Relaxed crystal structures

Ta2MnSi6 (Immm), relaxed in r2SCAN:
{"group": "Immm", "cell": {"a": 9.561, "b": 3.263, "c": 7.877}, "sites": [["Mn", "2a", 0, 0, 0], ["Ta", "4e", 0.3313, 0, 0], ["Si", "4i", 0, 0, 0.3306], ["Si", "8m", 0.3434, 0, 0.3375]]}
